Relaxed point defects in Mg3ZnTe4 (P-43m)

Each is one defect in a periodic cell, named by the atoms that it adds and removes. Nearby atoms may have rearranged, and its site needn't be the most stable one. Unless it was free, the lattice is the bulk crystal's, which may come from another functional.

Zn in place of one Te atom (Mg18Te23Zn7, charge -4), loosely relaxed in r2SCAN+rVV10:
48
Lattice="-6.3521 -6.3521 6.3521 -6.3521 6.3521 6.3521 -6.3521 0 -12.7042" pbc="T T T"
Mg -9.451 -0.038 -9.481
Te -7.771 1.602 -7.965
Te -11.098 -1.505 -7.802
Zn -6.374 -0.06 -6.427
Zn -12.676 0.026 -6.376
Mg -9.425 3.082 -6.344
Mg -10.18 -3.608 -5.59
Te -7.952 -1.578 -4.91
Te -4.809 1.508 -4.83
Te -11.178 1.578 -4.764
Te -14.251 4.78 -4.795
Zn -12.158 -5.406 -4.545
Mg -12.396 -3.089 -3.517
Mg -6.497 -3.175 -3.194
Mg -9.543 -0.076 -3.227
Mg -6.311 3.151 -3.172
Mg -3.179 0.037 -3.147
Mg -15.843 0.111 -3.06
Mg -12.788 3.188 -3.092
Te -4.839 -1.602 -1.558
Te -11.082 4.82 -1.597
Te -11.171 -1.496 -1.474
Te -7.906 1.515 -1.549
Te -14.28 1.628 -1.356
Zn -17.688 0.615 -0.4
Mg -9.523 -3.204 -0.029
Zn -12.756 0.003 0.029
Zn -6.338 -0.022 -0.022
Mg -9.596 3.158 -0.016
Te -4.782 1.49 1.505
Te -14.226 -1.585 1.599
Te -7.892 -1.543 1.558
Te -11.177 1.545 1.612
Te -7.939 4.762 1.553
Mg -16.147 0.287 2.684
Mg -6.359 3.105 3.114
Mg -9.546 -0.016 3.215
Mg -6.363 -3.128 3.342
Te -4.655 4.577 4.649
Te -14.343 1.453 4.742
Te -7.915 -4.844 4.82
Te -7.944 1.581 4.818
Te -11.177 -1.549 4.873
Mg -9.43 -3.178 6.375
Zn -12.777 0.064 6.376
Mg -9.563 3.181 6.49
Te -7.945 -1.374 7.898
Te -11.242 1.556 7.984

Zn in place of one Te atom (Mg18Te23Zn7, charge -3, atomic moments summing to 0.3 μB), loosely relaxed in r2SCAN+rVV10:
48
Lattice="-6.3521 -6.3521 6.3521 -6.3521 6.3521 6.3521 -6.3521 0 -12.7042" pbc="T T T"
Mg -9.452 -0.068 -9.45
Te -7.863 1.596 -7.852
Te -11.077 -1.603 -7.767
Zn -6.408 -0.074 -6.388
Zn -12.646 -0.03 -6.363
Mg -9.481 3.171 -6.281
Mg -10.063 -3.669 -5.724
Te -7.971 -1.614 -4.878
Te -14.164 -1.526 -4.792
Te -4.861 1.538 -4.821
Te -11.184 1.569 -4.757
Te -14.233 4.8 -4.804
Zn -12.353 -5.427 -4.636
Mg -12.412 -3.265 -3.285
Mg -6.458 -3.178 -3.177
Mg -15.751 0.036 -3.17
Mg -9.519 -0.047 -3.206
Mg -3.193 0.052 -3.176
Mg -12.781 3.201 -3.106
Te -4.818 -1.581 -1.563
Te -11.115 4.903 -1.635
Te -11.165 -1.497 -1.471
Te -7.895 1.543 -1.547
Te -14.306 1.621 -1.413
Zn -17.773 0.557 -0.443
Mg -9.599 3.212 -0.063
Mg -9.519 -3.191 0.01
Zn -12.788 0.019 0.018
Zn -6.326 -0.012 -0.021
Te -4.767 1.474 1.532
Te -7.937 4.777 1.54
Te -14.315 -1.452 1.635
Te -7.878 -1.526 1.558
Te -11.175 1.565 1.563
Mg -16.204 0.515 2.794
Mg -6.38 3.095 3.105
Mg -12.722 -3.127 3.162
Mg -9.548 0.003 3.195
Mg -6.352 -3.142 3.285
Te -4.64 4.601 4.593
Te -7.891 -4.848 4.779
Te -14.298 1.485 4.808
Te -7.905 1.536 4.833
Te -11.149 -1.557 4.867
Mg -9.419 -3.213 6.37
Zn -12.727 0.032 6.384
Mg -9.528 3.184 6.446
Te -11.178 1.541 7.96
